Relaxed surfaces of Hf5Al3C (P63/mcm)

Miller indices refer to the conventional cell with roughly a = 8.2 Å, c = 5.7 Å. A slab's termination, or an adsorbate's site, needn't be the most stable one. Unless it was free, the lattice is the bulk crystal's, which may come from another functional.

A (10-10) slab with N added as an adsorbate (12 Al, 4 C, 20 Hf and 1 N atoms), relaxed in RPBE with the first 24 atoms held:
37
Lattice="5.7321 0 0 0 8.214 0 0 0 27.8526" pbc="T T F"
Al 1.433 2.44 6.194
Al 4.299 5.774 6.194
Hf 0 0 6.769
Hf 2.866 0 6.769
Hf 4.299 3.189 7.562
Hf 1.433 5.025 7.562
Al 4.299 0.794 9.122
Hf 1.433 2.263 9.117
C 0 4.107 9.104
C 2.866 4.107 9.104
Hf 4.299 5.951 9.117
Al 1.433 7.42 9.122
Hf 4.299 3.19 10.707
Hf 1.433 5.024 10.707
Hf 0 0 11.491
Hf 2.866 0 11.491
Al 1.433 2.45 11.989
Al 4.299 5.764 11.989
Al 4.299 1.657 13.364
Al 1.433 6.557 13.364
Hf 0 4.107 13.862
Hf 2.866 4.107 13.862
Hf 1.433 0.917 14.645
Hf 4.299 7.297 14.645
C 0 0.004 16.248
C 2.867 0.005 16.249
Hf 4.3 1.842 16.223
Al 1.433 3.335 16.246
Hf 1.434 6.383 16.227
Al 4.295 4.859 16.271
Hf 1.432 0.943 17.783
Hf 4.299 7.281 17.778
Hf 2.857 4.067 18.715
Hf 5.728 4.062 18.716
Al 1.426 6.571 19.126
Al 4.296 1.519 19.185
N 4.293 3.275 19.896

A (10-10) slab with N added as an adsorbate (12 Al, 4 C, 20 Hf and 1 N atoms), relaxed in RPBE with the first 24 atoms held:
37
Lattice="5.7321 0 0 0 8.214 0 0 0 27.8526" pbc="T T F"
Al 1.433 2.44 6.194
Al 4.299 5.774 6.194
Hf 0 0 6.769
Hf 2.866 0 6.769
Hf 4.299 3.189 7.562
Hf 1.433 5.025 7.562
Al 4.299 0.794 9.122
Hf 1.433 2.263 9.117
C 0 4.107 9.104
C 2.866 4.107 9.104
Hf 4.299 5.951 9.117
Al 1.433 7.42 9.122
Hf 4.299 3.19 10.707
Hf 1.433 5.024 10.707
Hf 0 0 11.491
Hf 2.866 0 11.491
Al 1.433 2.45 11.989
Al 4.299 5.764 11.989
Al 4.299 1.657 13.364
Al 1.433 6.557 13.364
Hf 0 4.107 13.862
Hf 2.866 4.107 13.862
Hf 1.433 0.917 14.645
Hf 4.299 7.297 14.645
C 2.843 0.015 16.243
Al 1.388 3.349 16.189
Hf 1.452 6.36 16.228
C 5.7 8.197 16.224
Hf 4.353 1.865 16.254
Al 4.386 4.874 16.295
Hf 1.374 0.86 17.82
Hf 4.229 7.366 17.803
Hf 0.065 3.669 18.707
Hf 2.905 4.381 18.658
N 1.88 2.6 19.094
Al 0.98 6.419 19.148
Al 3.713 1.753 19.271

A (10-10) slab (12 Al, 4 C and 20 Hf atoms), relaxed in RPBE with the first 24 atoms held:
36
Lattice="5.7321 0 0 0 8.214 0 0 0 27.8526" pbc="T T F"
Al 1.433 2.44 6.194
Al 4.299 5.774 6.194
Hf 0 0 6.769
Hf 2.866 0 6.769
Hf 4.299 3.189 7.562
Hf 1.433 5.025 7.562
Al 4.299 0.794 9.122
Hf 1.433 2.263 9.117
C 0 4.107 9.104
C 2.866 4.107 9.104
Hf 4.299 5.951 9.117
Al 1.433 7.42 9.122
Hf 4.299 3.19 10.707
Hf 1.433 5.024 10.707
Hf 0 0 11.491
Hf 2.866 0 11.491
Al 1.433 2.45 11.989
Al 4.299 5.764 11.989
Al 4.299 1.657 13.364
Al 1.433 6.557 13.364
Hf 0 4.107 13.862
Hf 2.866 4.107 13.862
Hf 1.433 0.917 14.645
Hf 4.299 7.297 14.645
C 0 0 16.248
C 2.866 0 16.248
Hf 4.299 1.846 16.234
Al 1.435 3.313 16.232
Al 4.302 4.902 16.233
Hf 1.433 6.368 16.234
Hf 1.432 0.919 17.792
Hf 4.298 7.296 17.791
Hf 0.003 4.103 18.586
Hf 2.868 4.112 18.585
Al 4.294 1.666 19.158
Al 1.428 6.549 19.158

A (22-41) slab (36 Al, 12 C and 60 Hf atoms), relaxed in r2SCAN with the first 40 atoms held:
108
Lattice="14.0715 0 0 7.0357 12.0522 0 0 0 26.1549" pbc="T T F"
Al 7.036 6.413 11.006
Hf 5.46 0.273 11.324
Hf 8.611 0.273 11.324
Hf 7.036 3.25 11.424
Al 4.196 3.19 11.593
Al 9.875 3.19 11.593
Hf 9.381 10.683 11.703
C 14.071 10.683 11.703
Hf 18.762 10.683 11.703
Al 11.232 6.124 11.812
Al 16.911 6.124 11.812
Hf 14.071 6.064 11.981
Hf 12.496 9.041 12.081
Hf 15.647 9.041 12.081
Al 14.071 2.901 12.399
Hf 2.345 1.302 12.659
C 7.036 1.302 12.659
Hf 11.726 1.302 12.659
Al 7.036 11.754 12.918
Hf 5.46 5.614 13.237
Hf 8.611 5.614 13.237
Hf 7.036 8.592 13.336
Al 9.875 8.531 13.506
Al 18.268 8.531 13.506
Hf 2.345 3.972 13.615
C 7.036 3.972 13.615
Hf 11.726 3.972 13.615
Al 11.232 11.466 13.724
Al 16.911 11.466 13.724
Hf 14.071 11.405 13.893
Hf 5.46 2.331 13.993
Hf 8.611 2.331 13.993
Al 14.071 8.243 14.311
C 7.036 6.643 14.571
Hf 11.726 6.643 14.571
Hf 16.417 6.643 14.571
Al 14.071 5.044 14.83
Hf 8.611 10.956 15.149
Hf 19.532 10.956 15.149
Hf 14.071 1.881 15.249
Hf 1.548 1.715 7.653
Hf 12.524 1.715 7.653
Al 2.829 4.465 7.662
Al 11.242 4.465 7.662
C 14.071 0.063 7.771
Hf 14.071 4.527 7.763
Hf 11.492 11.946 7.946
Hf 16.651 11.946 7.946
Al 9.897 7.918 8.05
Al 18.246 7.918 8.05
Hf 8.617 10.655 8.37
Hf 19.526 10.655 8.37
Hf 7.036 7.673 8.487
Al 7.036 4.691 8.622
Hf 4.851 2.63 8.849
Hf 9.22 2.63 8.849
Al 7.036 0.802 8.893
C 14.071 2.669 8.909
Hf 12.466 6.936 9.46
Hf 15.677 6.936 9.46
Al 11.216 9.774 9.606
Al 16.927 9.774 9.606
Hf 14.071 9.983 9.636
Hf 4.559 5.409 9.666
Hf 9.512 5.409 9.666
C 14.071 5.344 9.764
Al 2.84 0.877 9.953
Al 11.232 0.877 9.953
Hf 14.071 0.771 10.205
Hf 12.453 3.715 10.247
Hf 15.69 3.715 10.247
Al 7.036 9.758 10.48
C 14.071 7.996 10.67
Hf 4.757 8.007 10.807
Hf 9.314 8.007 10.807
Al 2.832 1.83 15.438
Al 11.239 1.83 15.438
C 7.036 9.297 15.524
Hf 11.772 9.395 15.521
Hf 16.371 9.395 15.521
Al 4.192 4.746 15.632
Al 9.879 4.746 15.632
Hf 7.036 4.656 15.797
Hf 5.449 7.634 15.889
Hf 8.622 7.634 15.889
Al 7.036 1.409 16.224
C 7.036 11.957 16.491
Hf 11.589 11.996 16.581
Hf 16.554 11.996 16.581
Al 14.071 10.528 16.721
C 14.071 5.486 16.82
Hf 12.488 4.049 17.022
Hf 15.655 4.049 17.022
Hf 14.071 7.499 17.049
Al 11.182 7.428 17.434
Al 16.961 7.428 17.434
Hf 4.835 2.739 17.476
Hf 9.236 2.739 17.476
C 14.071 2.541 17.599
Hf 7.036 10.01 17.584
Al 9.858 9.96 17.621
Al 18.285 9.96 17.621
Hf 1.528 0.846 17.724
Hf 12.543 0.846 17.724
Al 7.036 6.694 18.058
Hf 4.535 5.395 18.294
Hf 9.536 5.395 18.294
Al 7.036 4.117 18.838

A (21-32) slab (36 Al, 12 C and 60 Hf atoms), relaxed in r2SCAN with the first 40 atoms held:
108
Lattice="9.9091 0 0 3.4124 16.8687 0 0 0 25.9939" pbc="T T F"
Hf 6.743 8.37 10.733
Hf 8.449 16.804 10.733
Hf 8.367 3.174 11.38
Al 8.197 6.019 11.431
Hf 10.073 11.609 11.38
Al 5.569 2.638 11.466
Hf 3.561 12.605 11.491
Hf 10.14 8.081 11.694
Al 1.256 2.886 11.84
Hf 5.798 14.781 11.926
C 1.788 6.413 12.027
C 3.494 14.848 12.027
Hf 11.1 14.915 12.128
Al 2.32 9.941 12.214
Hf 3.346 4.745 12.36
Hf 9.925 0.221 12.563
Al 5.288 6.807 12.623
Al 7.917 10.188 12.588
Hf 3.412 1.218 12.674
Hf 5.119 9.652 12.674
Hf 6.743 4.457 13.32
Hf 8.449 12.891 13.32
Hf 10.14 5.453 13.431
Al 5.651 12.355 13.406
Al 8.279 15.736 13.371
Hf 6.809 0.93 13.634
Al 11.247 12.603 13.78
Hf 2.467 7.629 13.866
C 10.073 7.696 13.967
C 11.779 16.13 13.967
Hf 7.77 7.763 14.068
Al 8.899 2.789 14.154
Hf 3.428 14.462 14.3
Al 4.587 3.036 14.528
Hf 10.007 9.939 14.503
Hf 1.788 2.501 14.614
Hf 3.494 10.935 14.614
Al 5.37 16.524 14.563
Hf 5.119 5.74 15.26
Hf 6.825 14.174 15.26
Hf 1.559 0.466 7.571
Hf 3.691 9.129 7.587
Al 1.203 3.721 7.712
Al 8.546 0.264 7.816
Hf 3.624 5.385 8.002
Hf 6.585 10.157 7.956
Al 4.31 0.296 8.074
C 6.678 12.348 8.059
C 5.021 3.776 8.348
Al 5.691 7.368 8.284
Hf 8.833 12.351 8.349
Hf 4.432 12.388 8.371
Al 11.398 7.574 8.558
Hf 6.409 2.215 8.677
Hf 9.972 15.38 8.683
Al 8.536 4.38 8.825
Hf 8.592 7.202 8.77
Hf 6.604 14.555 8.776
Hf 11.671 10.239 9.379
Al 11.526 13.135 9.391
Hf 10.06 1.916 9.463
Hf 3.359 2.843 9.579
Al 8.814 9.874 9.595
Hf 3.54 15.279 9.801
Hf 5.781 5.088 10.03
Al 4.545 10.105 9.999
C 3.446 5.125 10.146
C 5.102 13.576 10.069
Al 2.266 0.194 10.239
Hf 1.123 5.228 10.227
Al 7.847 0.406 10.537
Hf 3.388 7.387 10.636
Hf 6.648 11.913 10.562
Al 8.585 13.979 10.713
Al 4.983 8.565 15.281
Hf 6.919 10.631 15.431
Hf 10.18 15.157 15.358
Al 2.309 5.268 15.456
Hf 9.032 0.447 15.767
C 6.709 0.55 15.847
Al 7.889 5.481 15.755
C 8.466 8.967 15.925
Hf 4.374 0.586 15.964
Al 9.023 12.439 15.994
Hf 10.027 7.264 16.193
Hf 6.796 2.832 16.414
Al 4.753 12.67 16.399
Hf 10.004 3.759 16.531
Al 2.042 9.409 16.603
Hf 11.805 12.304 16.615
Al 1.619 1.295 17.169
Hf 6.964 7.989 17.218
Hf 4.975 15.341 17.224
Hf 3.746 3.46 17.317
Hf 3.596 7.164 17.311
Al 12.079 14.97 17.436
C 5.134 1.899 17.646
Hf 4.735 10.192 17.645
Hf 9.136 10.156 17.623
Al 7.877 15.176 17.71
Al 5.845 5.379 17.92
C 6.89 10.195 17.935
Hf 6.532 0.289 17.992
Hf 6.982 12.387 18.038
Al 1.609 5.411 18.178
Al 8.952 1.953 18.282
Hf 8.596 5.209 18.423
Hf 9.877 13.414 18.407

A (20-21) slab (24 Al, 8 C and 40 Hf atoms), relaxed in r2SCAN with the first 27 atoms held:
72
Lattice="8.1242 0 0 4.0621 13.3513 0 0 0 26.7883" pbc="T T F"
Al 4.845 6.027 11.237
Hf 9.943 6.027 11.237
Hf 9.034 9.268 11.393
Hf 4.062 10.879 11.486
Al 9.764 12.345 11.814
C 8.124 7.233 11.985
Al 6.485 2.12 12.156
Hf 4.062 3.586 12.483
Hf 7.215 5.197 12.576
Al 3.279 8.438 12.732
Hf 6.305 8.438 12.732
Hf 7.215 11.679 12.888
Hf 4.062 13.29 12.981
Al 2.423 1.405 13.309
C 8.124 9.644 13.48
Al 1.639 4.531 13.65
Hf 4.062 5.997 13.978
Hf 9.034 7.608 14.071
Al 4.845 10.849 14.227
Hf 9.943 10.849 14.227
Hf 4.972 0.739 14.383
Hf 8.124 2.35 14.476
Al 5.701 3.816 14.804
C 8.124 12.055 14.974
Al 6.485 6.942 15.145
Hf 4.062 8.408 15.473
Hf 7.215 10.019 15.566
Al 5.763 8.294 7.793
Hf 8.219 9.54 8.159
Al 4.737 1.63 8.332
Hf 4.905 10.97 8.29
Hf 1.864 1.549 8.469
Hf 4.238 5.887 8.492
Hf 8.887 4.505 8.579
Al 9.827 7.296 8.674
C 5.421 12.904 8.758
C 8.079 2.484 8.887
Al 10.339 11.014 9.325
Hf 7.699 12.228 9.257
Hf 7.26 0.522 9.616
Al 3.284 3.626 9.754
Hf 6.292 3.666 9.827
Hf 7.206 6.893 9.945
Hf 3.912 8.436 9.922
Al 6.447 9.785 10.274
C 8.109 4.811 10.526
Al 5.65 13.26 10.792
Hf 4.089 1.123 10.976
Hf 0.935 2.823 11.211
Hf 6.277 13.248 15.691
Al 11.419 13.195 15.71
Hf 3.129 3.152 15.757
Hf 8.154 4.811 15.952
Al 2.482 6.202 16.271
C 4.056 1.128 16.434
Al 9.765 9.402 16.67
Hf 9.038 12.393 17.024
Hf 5.892 2.247 17.123
Hf 4.212 10.788 17.066
Al 0.81 2.343 17.259
Hf 5.05 5.367 17.256
Hf 8.281 7.029 17.696
Al 5.738 8.307 17.727
C 4.121 3.493 18.077
Al 6.424 11.988 18.264
Hf 7.922 0.006 18.436
Hf 3.286 1.48 18.379
Hf 2.264 4.587 18.451
Al 7.52 4.242 18.619
Hf 2.959 7.927 18.582
Hf 7.992 9.699 18.799
Al 10.551 10.748 19.135
